Relaxed structures: P-3m1 Sb2Te(0001) on C2/m HgCdO2(010)

7 cells of Sb2Te(0001) on 3 of HgCdO2(010), with [1-100] along [101]; the film is strained by +4.5% and −4.1% in the plane and +0.4% along its normal. The learned potential PET-MAD placed the film on the substrate, for up to three pairs of terminations. DFT then relaxed up to 6 Å on each side of the interface, with the rest of the substrate held and the rest of the film rigid, and the same atoms of each slab alone.

The interface (39 Cd, 39 Hg, 78 O, 42 Sb and 21 Te atoms), relaxed in r2SCAN+rVV10:
219
Lattice="-4.4036 6.2609 0 -13.6525 -6.2609 0 0 0 51.2" pbc="T T F"
O -14.065 -4.351 6.548
O -11.626 -1.973 6.517
O -5.608 -1.973 6.517
Hg -12.033 -0.029 6.513
Hg -6.015 -0.029 6.513
O -12.45 1.91 6.548
O -6.432 1.91 6.548
O -3.993 4.288 6.517
Hg -4.399 6.232 6.513
Cd -9.833 -3.152 6.7
Cd -8.218 3.108 6.7
Cd -2.2 3.108 6.7
Cd -12.844 -3.148 8.116
Cd -11.228 3.113 8.116
Cd -5.21 3.113 8.116
O -10.915 -4.327 8.271
O -14.768 -1.962 8.258
O -8.749 -1.962 8.258
Hg -15.044 -0.014 8.252
Hg -9.025 -0.014 8.252
Hg -3.006 -0.014 8.252
O -9.3 1.934 8.271
O -3.281 1.934 8.271
O -7.134 4.299 8.258
O -13.856 -4.301 9.93
O -11.832 -1.97 9.919
O -5.813 -1.97 9.919
Hg -12.037 -0.005 9.937
Hg -6.018 -0.005 9.937
O -12.241 1.959 9.93
O -6.222 1.959 9.93
O -4.198 4.291 9.919
Hg -4.403 6.256 9.937
Cd -9.834 -3.135 9.957
Cd -8.219 3.126 9.957
Cd -2.201 3.126 9.957
O -10.84 -4.279 11.652
Cd -12.845 -3.13 11.652
Cd -6.826 -3.13 11.652
O -14.85 -1.982 11.652
O -8.831 -1.982 11.652
Hg -15.047 0 11.652
Hg -9.028 0 11.652
Hg -3.009 0 11.652
O -9.225 1.982 11.652
O -3.206 1.982 11.652
Cd -5.211 3.13 11.652
O -7.216 4.279 11.652
O -13.849 -4.279 13.384
Cd -9.836 -3.13 13.384
O -11.841 -1.982 13.384
O -5.822 -1.982 13.384
Hg -12.037 0 13.384
Hg -6.019 0 13.384
Hg 0 0 13.384
O -12.234 1.982 13.384
O -6.215 1.982 13.384
Cd -8.22 3.13 13.384
Cd -2.202 3.13 13.384
O -4.207 4.279 13.384
O -10.84 -4.279 15.116
Cd -12.845 -3.13 15.116
Cd -6.826 -3.13 15.116
O -14.85 -1.982 15.116
O -8.831 -1.982 15.116
Hg -15.047 0 15.116
Hg -9.028 0 15.116
Hg -3.009 0 15.116
O -9.225 1.982 15.116
O -3.206 1.982 15.116
Cd -5.211 3.13 15.116
O -7.216 4.279 15.116
O -13.849 -4.279 16.847
Cd -9.836 -3.13 16.847
O -11.841 -1.982 16.847
O -5.822 -1.982 16.847
Hg -12.037 0 16.847
Hg -6.019 0 16.847
Hg 0 0 16.847
O -12.234 1.982 16.847
O -6.215 1.982 16.847
Cd -8.22 3.13 16.847
Cd -2.202 3.13 16.847
O -4.207 4.279 16.847
O -10.84 -4.279 18.579
Cd -12.845 -3.13 18.579
Cd -6.826 -3.13 18.579
O -14.85 -1.982 18.579
O -8.831 -1.982 18.579
Hg -15.047 0 18.579
Hg -9.028 0 18.579
Hg -3.009 0 18.579
O -9.225 1.982 18.579
O -3.206 1.982 18.579
Cd -5.211 3.13 18.579
O -7.216 4.279 18.579
O -13.849 -4.279 20.311
Cd -9.836 -3.13 20.311
O -11.841 -1.982 20.311
O -5.822 -1.982 20.311
Hg -12.037 0 20.311
Hg -6.019 0 20.311
Hg 0 0 20.311
O -12.234 1.982 20.311
O -6.215 1.982 20.311
Cd -8.22 3.13 20.311
Cd -2.202 3.13 20.311
O -4.207 4.279 20.311
O -10.84 -4.279 22.042
Cd -12.845 -3.13 22.042
Cd -6.826 -3.13 22.042
O -14.85 -1.982 22.042
O -8.831 -1.982 22.042
Hg -15.047 0 22.042
Hg -9.028 0 22.042
Hg -3.009 0 22.042
O -9.225 1.982 22.042
O -3.206 1.982 22.042
Cd -5.211 3.13 22.042
O -7.216 4.279 22.042
O -11.793 -1.931 23.587
O -13.903 -4.267 23.73
Cd -9.819 -3.101 23.736
O -5.783 -1.908 23.69
Cd -2.235 3.165 23.739
Hg -11.994 0.033 23.755
Hg -0.032 0.028 23.765
Hg -6.002 0.059 23.755
O -6.215 2.025 23.827
Cd -8.217 3.155 23.759
O -4.23 4.316 23.798
O -12.214 2.01 23.875
Cd -12.858 -2.966 25.339
Cd -6.81 -2.969 25.448
O -14.873 -1.854 25.442
O -10.867 -4.162 25.48
O -8.785 -1.915 25.491
Hg -3.009 0.049 25.527
Hg -15.08 0.122 25.49
Hg -9.052 0.057 25.5
O -9.305 2.027 25.509
O -3.233 2.018 25.524
O -7.18 4.346 25.516
Cd -5.201 3.191 25.563
O -11.625 -1.243 26.326
O -13.732 -4.189 26.993
Hg -13.454 -6.163 27.099
Cd -15.724 -3.119 27.077
Cd -10.176 -2.737 27.055
O -5.772 -1.895 27.081
Hg -12.34 0.409 27.125
Cd -8.276 3.205 27.122
Hg -6.063 0.11 27.163
O -6.293 2.125 27.322
O -4.008 4.333 27.32
O -12.968 2.209 27.807
Sb -5.184 3.608 29.245
Sb -7.667 -3.489 29.608
Sb -15.43 0.06 29.589
Sb -11.55 -1.87 29.688
Sb -8.455 1.077 29.658
Sb -1.4 1.906 29.703
Sb -4.46 -0.76 29.782
Sb -4.28 5.922 30.987
Sb -14.07 -2.055 31.135
Sb -10.081 -3.904 31.179
Sb -6.963 -0.89 31.174
Sb -10.818 0.517 31.172
Sb -3.828 1.711 31.168
Sb -7.486 3.368 31.212
Sb -12.716 -4.133 33.483
Sb -9.442 -1.45 33.486
Sb -2.319 -0.572 33.504
Sb -13.273 0.351 33.517
Sb -6.187 1.194 33.459
Sb -9.98 3.02 33.482
Sb -2.901 3.929 33.483
Sb -8.036 -3.549 35.005
Sb -11.874 -1.76 35.005
Sb -4.765 -0.866 35.005
Sb -15.712 0.029 35.005
Sb -8.602 0.923 35.005
Sb -1.493 1.818 35.005
Sb -5.331 3.606 35.005
Te -10.301 -3.833 37.589
Te -14.139 -2.044 37.589
Te -7.03 -1.149 37.589
Te -10.867 0.639 37.589
Te -3.758 1.534 37.589
Te -7.596 3.323 37.589
Te -4.324 6.006 37.589
Sb -12.711 -4.136 39.275
Sb -9.44 -1.453 39.275
Sb -2.33 -0.558 39.275
Sb -13.277 0.336 39.275
Sb -6.168 1.231 39.275
Sb -10.005 3.019 39.275
Sb -2.896 3.914 39.275
Te -8.106 -3.553 41.193
Te -11.943 -1.764 41.193
Te -4.834 -0.869 41.193
Te -15.781 0.025 41.193
Te -8.672 0.919 41.193
Te -1.562 1.814 41.193
Te -5.4 3.603 41.193
Sb -10.568 -3.864 43.162
Sb -14.405 -2.075 43.162
Sb -7.296 -1.18 43.162
Sb -11.134 0.608 43.162
Sb -4.025 1.503 43.162
Sb -7.862 3.292 43.162
Sb -4.591 5.975 43.162
Te -13.015 -4.173 44.828
Te -9.743 -1.49 44.828
Te -2.634 -0.596 44.828
Te -13.581 0.299 44.828
Te -6.472 1.193 44.828
Te -10.309 2.982 44.828
Te -3.2 3.876 44.828

The strained slab of P-3m1 Sb2Te(0001) alone (42 Sb and 21 Te atoms), relaxed in r2SCAN+rVV10:
63
Lattice="-4.4036 6.2609 0 -13.6525 -6.2609 0 0 0 28.8" pbc="T T F"
Sb -7.856 -3.562 6.783
Sb -11.696 -1.773 6.785
Sb -4.589 -0.879 6.784
Sb -15.533 0.017 6.786
Sb -8.425 0.91 6.782
Sb -1.316 1.803 6.788
Sb -5.156 3.592 6.784
Sb -10.28 -3.874 8.302
Sb -14.12 -2.086 8.302
Sb -7.013 -1.192 8.302
Sb -10.848 0.598 8.301
Sb -3.742 1.491 8.302
Sb -7.58 3.28 8.302
Sb -4.306 5.961 8.302
Sb -12.746 -4.194 10.645
Sb -9.474 -1.51 10.646
Sb -2.365 -0.616 10.646
Sb -13.311 0.278 10.646
Sb -6.203 1.173 10.646
Sb -10.04 2.962 10.646
Sb -2.931 3.856 10.646
Sb -8.07 -3.612 12.157
Sb -11.908 -1.824 12.157
Sb -4.798 -0.929 12.157
Sb -15.745 -0.035 12.157
Sb -8.636 0.86 12.157
Sb -1.527 1.754 12.157
Sb -5.364 3.543 12.157
Te -10.335 -3.896 14.741
Te -14.172 -2.107 14.741
Te -7.063 -1.213 14.741
Te -10.901 0.576 14.741
Te -3.792 1.47 14.741
Te -7.629 3.259 14.741
Te -4.358 5.942 14.741
Sb -12.745 -4.199 16.427
Sb -9.473 -1.516 16.427
Sb -2.364 -0.622 16.427
Sb -13.311 0.273 16.427
Sb -6.202 1.167 16.427
Sb -10.039 2.956 16.427
Sb -2.93 3.85 16.427
Te -8.139 -3.616 18.345
Te -11.977 -1.827 18.345
Te -4.868 -0.933 18.345
Te -15.814 -0.039 18.345
Te -8.705 0.856 18.345
Te -1.596 1.75 18.345
Te -5.434 3.539 18.345
Sb -10.601 -3.927 20.314
Sb -14.439 -2.138 20.314
Sb -7.33 -1.244 20.314
Sb -11.167 0.545 20.314
Sb -4.058 1.439 20.314
Sb -7.896 3.228 20.314
Sb -4.624 5.911 20.314
Te -13.049 -4.237 21.98
Te -9.777 -1.554 21.98
Te -2.668 -0.659 21.98
Te -13.615 0.235 21.98
Te -6.505 1.129 21.98
Te -10.343 2.918 21.98
Te -3.234 3.813 21.98

The interface (39 Cd, 39 Hg, 78 O, 42 Sb and 21 Te atoms), relaxed in r2SCAN+rVV10:
219
Lattice="-4.4036 6.2609 0 -13.6525 -6.2609 0 0 0 51.84" pbc="T T F"
Hg -12.033 -0.029 6.648
Hg -6.015 -0.029 6.648
Hg -4.399 6.232 6.648
O -14.065 -4.351 6.683
O -11.626 -1.973 6.652
O -5.608 -1.973 6.652
O -12.45 1.91 6.683
O -6.432 1.91 6.683
O -3.993 4.288 6.652
Cd -9.833 -3.152 6.834
Cd -8.218 3.108 6.834
Cd -2.2 3.108 6.834
Cd -12.844 -3.148 8.25
Cd -11.228 3.113 8.25
Cd -5.21 3.113 8.25
O -10.915 -4.327 8.405
O -14.768 -1.962 8.393
O -8.749 -1.962 8.393
Hg -15.044 -0.014 8.386
Hg -9.025 -0.014 8.386
Hg -3.006 -0.014 8.386
O -9.3 1.934 8.405
O -3.281 1.934 8.405
O -7.134 4.299 8.393
O -13.856 -4.301 10.064
Cd -9.834 -3.135 10.092
O -11.832 -1.97 10.054
O -5.813 -1.97 10.054
Hg -12.037 -0.005 10.071
Hg -6.018 -0.005 10.071
O -12.241 1.959 10.064
O -6.222 1.959 10.064
Cd -8.219 3.126 10.092
Cd -2.201 3.126 10.092
O -4.198 4.291 10.054
Hg -4.403 6.256 10.071
O -10.84 -4.279 11.787
Cd -12.845 -3.13 11.787
Cd -6.826 -3.13 11.787
O -14.85 -1.982 11.787
O -8.831 -1.982 11.787
Hg -15.047 0 11.787
Hg -9.028 0 11.787
Hg -3.009 0 11.787
O -9.225 1.982 11.787
O -3.206 1.982 11.787
Cd -5.211 3.13 11.787
O -7.216 4.279 11.787
O -13.849 -4.279 13.518
Cd -9.836 -3.13 13.518
O -11.841 -1.982 13.518
O -5.822 -1.982 13.518
Hg -12.037 0 13.518
Hg -6.019 0 13.518
Hg 0 0 13.518
O -12.234 1.982 13.518
O -6.215 1.982 13.518
Cd -8.22 3.13 13.518
Cd -2.202 3.13 13.518
O -4.207 4.279 13.518
O -10.84 -4.279 15.25
Cd -12.845 -3.13 15.25
Cd -6.826 -3.13 15.25
O -14.85 -1.982 15.25
O -8.831 -1.982 15.25
Hg -15.047 0 15.25
Hg -9.028 0 15.25
Hg -3.009 0 15.25
O -9.225 1.982 15.25
O -3.206 1.982 15.25
Cd -5.211 3.13 15.25
O -7.216 4.279 15.25
O -13.849 -4.279 16.982
Cd -9.836 -3.13 16.982
O -11.841 -1.982 16.982
O -5.822 -1.982 16.982
Hg -12.037 0 16.982
Hg -6.019 0 16.982
Hg 0 0 16.982
O -12.234 1.982 16.982
O -6.215 1.982 16.982
Cd -8.22 3.13 16.982
Cd -2.202 3.13 16.982
O -4.207 4.279 16.982
O -10.84 -4.279 18.713
Cd -12.845 -3.13 18.713
Cd -6.826 -3.13 18.713
O -14.85 -1.982 18.713
O -8.831 -1.982 18.713
Hg -15.047 0 18.713
Hg -9.028 0 18.713
Hg -3.009 0 18.713
O -9.225 1.982 18.713
O -3.206 1.982 18.713
Cd -5.211 3.13 18.713
O -7.216 4.279 18.713
O -13.849 -4.279 20.445
Cd -9.836 -3.13 20.445
O -11.841 -1.982 20.445
O -5.822 -1.982 20.445
Hg -12.037 0 20.445
Hg -6.019 0 20.445
Hg 0 0 20.445
O -12.234 1.982 20.445
O -6.215 1.982 20.445
Cd -8.22 3.13 20.445
Cd -2.202 3.13 20.445
O -4.207 4.279 20.445
O -10.84 -4.279 22.177
Cd -12.845 -3.13 22.177
Cd -6.826 -3.13 22.177
O -14.85 -1.982 22.177
O -8.831 -1.982 22.177
Hg -15.047 0 22.177
Hg -9.028 0 22.177
Hg -3.009 0 22.177
O -9.225 1.982 22.177
O -3.206 1.982 22.177
Cd -5.211 3.13 22.177
O -7.216 4.279 22.177
O -13.864 -4.289 23.895
Cd -9.84 -3.131 23.867
O -11.841 -1.974 23.894
O -5.802 -1.955 23.867
Hg -12.041 -0.005 23.876
Hg -6.01 0.014 23.883
Hg -0.007 0.003 23.899
O -12.245 1.964 23.882
O -6.215 1.983 23.918
Cd -8.214 3.138 23.875
Cd -2.209 3.133 23.88
O -4.207 4.294 23.919
O -10.878 -4.312 25.59
Cd -6.817 -3.118 25.624
O -14.807 -1.963 25.612
O -8.765 -1.947 25.552
Hg -15.045 -0.007 25.61
Hg -9.019 0.007 25.572
Hg -3.028 0.014 25.61
O -9.273 1.961 25.572
O -3.284 1.969 25.598
O -7.179 4.321 25.606
Cd -12.841 -3.139 25.666
Cd -5.231 3.153 25.701
O -14.006 -4.305 27.247
Cd -9.796 -3.131 27.154
O -11.604 -1.946 27.204
O -5.687 -1.91 27.201
Hg -11.96 0.015 27.171
Hg -6.09 0.052 27.194
O -12.357 1.951 27.232
Cd -2.218 3.127 27.193
Cd -8.28 3.157 27.195
Hg -0.008 0 27.268
O -6.437 2.012 27.331
O -4.062 4.298 27.351
Te -5.858 3.933 29.903
Te -8.572 -3.13 30
Te -16.166 0.388 30.033
Te -9.127 1.292 29.955
Te -12.45 -1.46 30.07
Te -2.039 2.173 30.063
Te -5.208 -0.517 30.154
Sb -0.595 -0.041 31.642
Sb -10.962 -3.5 31.709
Sb -7.723 -0.821 31.72
Sb -11.556 0.914 31.684
Sb -4.431 1.849 31.723
Sb -8.199 3.604 31.687
Sb -14.816 -1.709 31.77
Te -10.202 -1.086 33.648
Te -13.472 -3.804 33.699
Te -6.372 -2.893 33.674
Te -3.069 -0.221 33.662
Te -14.012 0.661 33.672
Te -6.925 1.552 33.717
Te -3.679 4.279 33.706
Sb -8.852 -3.23 35.64
Sb -12.69 -1.441 35.64
Sb -5.581 -0.546 35.64
Sb -16.527 0.348 35.64
Sb -9.418 1.243 35.64
Sb -2.309 2.137 35.64
Sb -6.147 3.926 35.64
Te -11.259 -3.529 37.326
Te -15.097 -1.74 37.326
Te -7.987 -0.846 37.326
Te -0.878 0.048 37.326
Te -11.825 0.943 37.326
Te -4.716 1.837 37.326
Te -8.553 3.626 37.326
Sb -13.529 -3.814 39.909
Sb -6.42 -2.92 39.909
Sb -10.258 -1.131 39.909
Sb -3.148 -0.236 39.909
Sb -14.095 0.658 39.909
Sb -6.986 1.552 39.909
Sb -3.714 4.236 39.909
Sb -8.858 -3.226 41.409
Sb -12.696 -1.437 41.409
Sb -5.587 -0.543 41.409
Sb -16.534 0.351 41.409
Sb -9.424 1.246 41.409
Sb -2.315 2.14 41.409
Sb -6.153 3.929 41.409
Sb -11.315 -3.531 43.726
Sb -15.153 -1.743 43.726
Sb -8.044 -0.848 43.726
Sb -0.934 0.046 43.726
Sb -11.881 0.94 43.726
Sb -4.772 1.835 43.726
Sb -8.61 3.624 43.726
Sb -13.753 -3.839 45.238
Sb -6.644 -2.944 45.238
Sb -10.482 -1.155 45.238
Sb -3.372 -0.261 45.238
Sb -14.319 0.633 45.238
Sb -7.21 1.528 45.238
Sb -3.938 4.211 45.238

The strained slab of P-3m1 Sb2Te(0001) alone (42 Sb and 21 Te atoms), relaxed in r2SCAN+rVV10:
63
Lattice="-4.4036 6.2609 0 -13.6525 -6.2609 0 0 0 28.8" pbc="T T F"
Te -8.567 -3.186 6.795
Te -12.406 -1.397 6.794
Te -5.294 -0.502 6.794
Te -16.243 0.391 6.793
Te -9.132 1.286 6.795
Te -2.024 2.181 6.792
Te -5.86 3.97 6.793
Sb -11.001 -3.492 8.458
Sb -14.838 -1.703 8.459
Sb -7.727 -0.808 8.457
Sb -0.619 0.087 8.458
Sb -11.566 0.98 8.459
Sb -4.456 1.876 8.459
Sb -8.292 3.665 8.459
Te -13.467 -3.803 10.427
Te -6.357 -2.909 10.427
Te -10.195 -1.12 10.427
Te -3.086 -0.225 10.427
Te -14.033 0.669 10.427
Te -6.923 1.563 10.427
Te -3.652 4.247 10.428
Sb -8.855 -3.227 12.377
Sb -12.692 -1.438 12.377
Sb -5.583 -0.544 12.377
Sb -16.53 0.351 12.377
Sb -9.421 1.245 12.377
Sb -2.311 2.14 12.377
Sb -6.149 3.928 12.377
Te -11.261 -3.527 14.063
Te -15.099 -1.738 14.063
Te -7.99 -0.843 14.063
Te -0.88 0.051 14.063
Te -11.827 0.945 14.063
Te -4.718 1.84 14.063
Te -8.556 3.629 14.063
Sb -13.532 -3.811 16.646
Sb -6.423 -2.917 16.646
Sb -10.26 -1.128 16.646
Sb -3.151 -0.234 16.646
Sb -14.098 0.661 16.646
Sb -6.989 1.555 16.646
Sb -3.717 4.238 16.646
Sb -8.861 -3.224 18.146
Sb -12.698 -1.435 18.146
Sb -5.589 -0.54 18.146
Sb -16.536 0.354 18.146
Sb -9.427 1.248 18.146
Sb -2.318 2.143 18.146
Sb -6.155 3.932 18.146
Sb -11.318 -3.529 20.463
Sb -15.155 -1.74 20.463
Sb -8.046 -0.846 20.463
Sb -0.937 0.049 20.463
Sb -11.884 0.943 20.463
Sb -4.774 1.838 20.463
Sb -8.612 3.626 20.463
Sb -13.756 -3.836 21.975
Sb -6.646 -2.942 21.975
Sb -10.484 -1.153 21.975
Sb -3.375 -0.258 21.975
Sb -14.322 0.636 21.975
Sb -7.212 1.531 21.975
Sb -3.941 4.214 21.975
